Relaxed point defects in Be2SnSiAs4 (I-4)

Each is one defect in a periodic cell, named by the atoms that it adds and removes. Nearby atoms may have rearranged, and its site needn't be the most stable one. Unless it was free, the lattice is the bulk crystal's, which may come from another functional.

Sn in place of one Si atom (As24Be12Si5Sn7, charge +2), loosely relaxed in r2SCAN:
48
Lattice="2.737 -8.211 -5.4868 2.737 8.211 -5.4868 8.211 -2.737 5.4868" pbc="T T T"
Si 8.206 0.009 -8.213
Be 5.307 -2.507 -8.013
As 3.935 1.498 -7.059
As 4.023 -3.947 -6.923
As 6.986 -1.571 -6.92
Sn 5.356 -0.042 -5.592
Sn 5.414 -5.473 -5.379
Be 8.212 -2.712 -5.441
As 6.58 1.918 -4.468
As 4.378 3.542 -4.44
As 9.392 -1.457 -4.054
As 3.881 -6.978 -3.983
As 7.054 -3.988 -4.039
As 12.517 -3.967 -4.033
As 3.909 -1.469 -4.046
Be 2.718 -5.463 -2.755
Si 10.892 -2.776 -2.789
Si 5.517 -2.679 -2.817
Be 2.68 -0.032 -2.756
Be 8.2 -5.481 -2.736
Be 8.405 -0.216 -2.513
Sn 5.486 2.712 -2.287
As 4.251 -4.196 -1.574
As 9.664 -4.298 -1.456
As 9.712 -9.732 -1.427
As 6.722 -6.655 -1.448
As 1.226 -1.195 -1.444
As 6.721 -1.166 -1.428
As 9.697 1.219 -1.439
As 4.007 0.972 -1.211
As 6.955 4.462 -1.219
Be 5.504 -5.332 -0.129
Sn 2.833 -2.67 -0.071
Be 10.908 -0.133 -0.104
Sn 8.214 -8.175 -0.002
Be 10.948 -5.463 -0.022
Sn 8.218 -2.743 0.01
Be 0.01 0.013 -0.006
Be 5.467 -0.076 0.094
Sn 8.264 2.695 0.103
As 9.769 -6.716 1.444
As 6.651 -4.22 1.454
As 4.297 -1.304 1.547
As 9.765 -1.252 1.458
As 6.649 1.237 1.485
Si 8.215 -5.474 2.72
Si 8.223 0.004 2.749
Be 5.555 -2.736 2.77

Sn in place of one Si atom (As64Be32Si15Sn17), relaxed in r2SCAN:
128
Lattice="10.948 10.948 0 -10.948 10.948 0 0 10.948 10.9736" pbc="T T T"
Be -5.47 5.48 0.002
Sn -2.74 8.2 0.003
Sn 2.732 8.202 0.001
Be -0.007 10.914 0.037
Be -5.476 10.951 0.001
Sn -8.214 13.675 0.003
Sn -2.763 13.67 0.031
Sn 2.757 13.682 0.029
Sn 8.208 13.669 0.003
Be 0.005 16.461 0.034
Sn -2.741 19.148 0.002
Sn 2.734 19.143 0.002
As -1.19 4.217 1.439
As -6.665 9.685 1.438
As 4.283 9.689 1.443
As -6.662 15.164 1.441
As -1.186 15.161 1.444
As -1.193 20.639 1.443
As -4.294 6.731 1.46
As 1.182 6.727 1.461
As -1.193 9.667 1.469
As -9.769 12.2 1.461
As -4.312 12.199 1.478
As 1.177 12.204 1.462
As 6.649 12.201 1.46
As 4.298 15.167 1.459
As -4.294 17.676 1.463
As 1.181 17.694 1.485
Be 0 2.746 2.739
Si -2.74 5.475 2.742
Be -5.473 8.22 2.743
Be 0.004 8.213 2.747
Be 5.476 8.221 2.743
Si 2.73 10.945 2.745
Si 8.207 10.95 2.745
Be -5.468 13.697 2.74
Be 0.002 13.693 2.748
Be 5.468 13.691 2.74
Si -8.214 16.417 2.747
Si -2.737 16.419 2.746
Be -0.001 19.173 2.744
Si 2.736 21.89 2.74
Si -2.745 10.944 2.751
Si 2.738 16.422 2.752
As -1.477 7.037 4.026
As -3.999 9.393 4.038
As 1.479 9.389 4.036
As -6.926 12.492 4.017
As -1.476 12.494 4.043
As 3.999 12.491 4.042
As -9.471 14.863 4.033
As -3.995 14.869 4.035
As 1.482 14.866 4.037
As 6.933 14.867 4.009
As -6.948 17.969 4.04
As -1.474 17.971 4.042
As 4.005 17.968 4.046
As -3.994 20.341 4.033
As 1.483 20.323 4.016
As -1.471 23.445 4.042
Be -8.174 13.687 5.447
Be 8.175 13.696 5.449
Sn -0.01 5.483 5.462
Be -2.737 8.219 5.484
Be 2.737 8.213 5.486
Sn -0.001 10.936 5.49
Be -2.737 13.691 5.486
Be 2.738 13.687 5.487
Sn -5.48 16.409 5.49
Sn -0.006 16.409 5.489
Sn 5.474 16.409 5.491
Be -2.736 19.165 5.486
Be 2.739 19.162 5.483
Sn -5.476 21.884 5.491
Sn 0.004 21.858 5.462
Sn 5.469 21.885 5.49
As 1.675 23.265 6.813
As -1.684 25.997 6.844
As -1.557 9.465 6.947
As -3.927 12.426 6.928
As 1.55 12.424 6.932
As -7.033 14.936 6.948
As 3.914 14.941 6.948
As -9.404 17.898 6.93
As -3.928 17.9 6.927
As 1.544 17.901 6.925
As 7.011 17.914 6.929
As -7.032 20.411 6.947
As -1.556 20.414 6.949
As 3.926 20.4 6.947
As -3.926 23.376 6.927
As -1.561 14.94 6.951
Be -2.736 10.956 8.228
Be 2.742 10.955 8.232
Si -0.003 13.682 8.232
Si 5.468 13.682 8.23
Be -2.739 16.432 8.232
Be 2.738 16.435 8.227
Be -8.176 16.456 8.233
Be 8.187 16.467 8.23
Si -5.477 19.156 8.232
Si -0.003 19.155 8.234
Si 5.471 19.157 8.235
Si 10.945 19.158 8.234
Be -2.773 21.877 8.233
Be 2.763 21.873 8.223
Sn -0.002 24.621 8.233
Si 5.473 24.631 8.233
As -1.258 12.127 9.519
As -4.211 15.231 9.532
As 1.265 15.233 9.525
As -6.718 17.611 9.523
As -1.259 17.602 9.522
As 4.215 17.602 9.524
As -9.683 20.706 9.53
As -4.224 20.695 9.53
As 1.26 20.709 9.529
As 6.737 20.708 9.529
As -6.731 23.078 9.523
As 4.212 23.08 9.521
As -4.21 26.178 9.527
As -1.257 28.552 9.525
As -1.374 22.946 9.636
As 1.37 26.304 9.634
Be 0 10.952 10.972
Be 0.003 16.427 10.971
Be 5.477 16.427 10.972
Be 5.471 21.901 10.971
